Relaxed surfaces of ZrCu4Si2 (P42/mnm)

Miller indices refer to the conventional cell with roughly a = 7.1 Å, c = 3.8 Å. A slab's termination, or an adsorbate's site, needn't be the most stable one. Unless it was free, the lattice is the bulk crystal's, which may come from another functional.

A (110) slab (16 Cu, 8 Si and 4 Zr atoms), relaxed in RPBE with the first 14 atoms held:
28
Lattice="3.8417 0 0 0 10.1433 0 0 0 23.8777" pbc="T T F"
Si 1.921 2.89 6.108
Si 1.921 7.253 6.108
Zr 0 5.072 6.411
Zr 1.921 0 6.5
Cu 0 2.205 7.362
Cu 0 7.938 7.362
Si 0 0 8.415
Cu 1.921 3.774 8.423
Cu 1.921 6.369 8.423
Cu 1.921 1.266 9.119
Cu 1.921 8.878 9.119
Si 0 5.072 9.153
Cu 0 2.869 10.056
Cu 0 7.274 10.056
Si 1.921 2.147 11.333
Zr 1.921 5.072 11.306
Si 1.921 7.996 11.333
Zr 0 0 11.39
Cu 0 2.931 12.541
Cu 0 7.212 12.541
Cu 1.921 1.254 13.562
Cu 1.921 8.89 13.562
Si 0 5.072 13.652
Cu 1.921 3.771 14.124
Cu 1.921 6.372 14.124
Si 0 0 14.339
Cu 0 2.292 14.935
Cu 0 7.852 14.935

A (110) slab (16 Cu, 8 Si and 4 Zr atoms), relaxed in RPBE with the first 14 atoms held:
28
Lattice="3.8417 0 0 0 10.1433 0 0 0 23.8777" pbc="T T F"
Cu 0 2.272 6.41
Cu 0 7.871 6.41
Si 0 0 7.076
Cu 1.921 3.772 7.24
Cu 1.921 6.371 7.24
Si 0 5.072 7.75
Cu 1.921 1.251 7.834
Cu 1.921 8.893 7.834
Cu 0 2.869 8.79
Cu 0 7.274 8.79
Zr 0 0 10.056
Si 1.921 2.169 10.056
Zr 1.921 5.072 10.056
Si 1.921 7.975 10.056
Cu 0 2.873 11.33
Cu 0 7.271 11.33
Si 0 5.072 12.198
Cu 1.921 1.281 12.258
Cu 1.921 8.862 12.258
Si 0 0 12.955
Cu 1.921 3.781 12.954
Cu 1.921 6.363 12.954
Cu 0 2.203 14.014
Cu 0 7.94 14.014
Zr 1.921 0 14.872
Zr 0 5.072 14.954
Si 1.921 2.891 15.265
Si 1.921 7.253 15.265

A (110) slab with H added as an adsorbate (32 Cu, 1 H, 16 Si and 8 Zr atoms), relaxed in RPBE with the first 28 atoms held:
57
Lattice="7.6834 0 0 0 10.1433 0 0 0 23.8777" pbc="T T F"
Cu 0 2.272 6.41
Cu 3.842 2.272 6.41
Cu 0 7.871 6.41
Cu 3.842 7.871 6.41
Si 0 0 7.076
Si 3.842 0 7.076
Cu 1.921 3.772 7.24
Cu 5.763 3.772 7.24
Cu 1.921 6.371 7.24
Cu 5.763 6.371 7.24
Si 0 5.072 7.75
Si 3.842 5.072 7.75
Cu 1.921 1.251 7.834
Cu 5.763 1.251 7.834
Cu 1.921 8.893 7.834
Cu 5.763 8.893 7.834
Cu 0 2.869 8.79
Cu 3.842 2.869 8.79
Cu 0 7.274 8.79
Cu 3.842 7.274 8.79
Zr 0 0 10.056
Zr 3.842 0 10.056
Si 1.921 2.169 10.056
Si 5.763 2.169 10.056
Zr 1.921 5.072 10.056
Zr 5.763 5.072 10.056
Si 1.921 7.975 10.056
Si 5.763 7.975 10.056
Cu 0 2.854 11.325
Cu 3.842 2.857 11.334
Cu 0 7.289 11.325
Cu 3.842 7.286 11.334
Si 0 5.072 12.174
Si 3.842 5.072 12.169
Cu 1.946 1.275 12.275
Cu 5.737 1.275 12.275
Cu 1.946 8.868 12.275
Cu 5.737 8.868 12.275
Si 0 0 12.874
Cu 1.93 3.783 12.916
Cu 5.753 3.783 12.916
Cu 1.93 6.36 12.916
Cu 5.753 6.36 12.916
Si 3.842 0 13.023
Cu 0 2.255 13.93
Cu 0 7.889 13.93
Cu 3.842 2.129 14.104
Cu 3.842 8.014 14.104
Zr 0 5.072 14.921
Zr 3.842 5.072 14.932
Zr 1.688 0 14.963
Zr 5.995 0 14.963
Si 1.912 2.931 15.218
Si 5.771 2.931 15.218
Si 1.912 7.213 15.218
Si 5.771 7.213 15.218
H 0 0 16.073

A (110) slab with H added as an adsorbate (32 Cu, 1 H, 16 Si and 8 Zr atoms), relaxed in RPBE with the first 28 atoms held:
57
Lattice="7.6834 0 0 0 10.1433 0 0 0 23.8777" pbc="T T F"
Si 1.921 2.89 6.108
Si 5.763 2.89 6.108
Si 1.921 7.253 6.108
Si 5.763 7.253 6.108
Zr 0 5.072 6.411
Zr 3.842 5.072 6.411
Zr 1.921 0 6.5
Zr 5.763 0 6.5
Cu 0 2.205 7.362
Cu 3.842 2.205 7.362
Cu 0 7.938 7.362
Cu 3.842 7.938 7.362
Si 0 0 8.415
Si 3.842 0 8.415
Cu 1.921 3.774 8.423
Cu 5.763 3.774 8.423
Cu 1.921 6.369 8.423
Cu 5.763 6.369 8.423
Cu 1.921 1.266 9.119
Cu 5.763 1.266 9.119
Cu 1.921 8.878 9.119
Cu 5.763 8.878 9.119
Si 0 5.072 9.153
Si 3.842 5.072 9.153
Cu 0 2.869 10.056
Cu 3.842 2.869 10.056
Cu 0 7.274 10.056
Cu 3.842 7.274 10.056
Si 5.763 2.132 11.344
Si 1.921 2.161 11.335
Zr 1.921 5.065 11.332
Zr 5.763 5.072 11.305
Si 1.921 8.001 11.333
Si 5.763 7.986 11.315
Zr 3.847 10.14 11.405
Zr 7.678 10.14 11.405
Cu 3.852 2.932 12.531
Cu 7.673 2.932 12.531
Cu 0.002 7.207 12.543
Cu 3.84 7.207 12.543
Cu 1.921 1.193 13.519
Cu 5.763 8.85 13.534
Cu 5.763 1.253 13.619
Si 3.849 5.057 13.635
Si 7.676 5.057 13.635
Cu 1.921 8.852 13.591
Cu 5.763 3.738 14.148
Cu 1.921 6.347 14.149
Cu 5.763 6.339 14.131
Cu 1.921 3.785 14.192
Si 3.874 10.07 14.342
Si 7.651 10.07 14.342
Cu 0.053 2.245 14.94
Cu 3.789 2.245 14.94
Cu 3.849 7.798 14.954
Cu 7.676 7.798 14.954
H 1.921 2.429 15.22
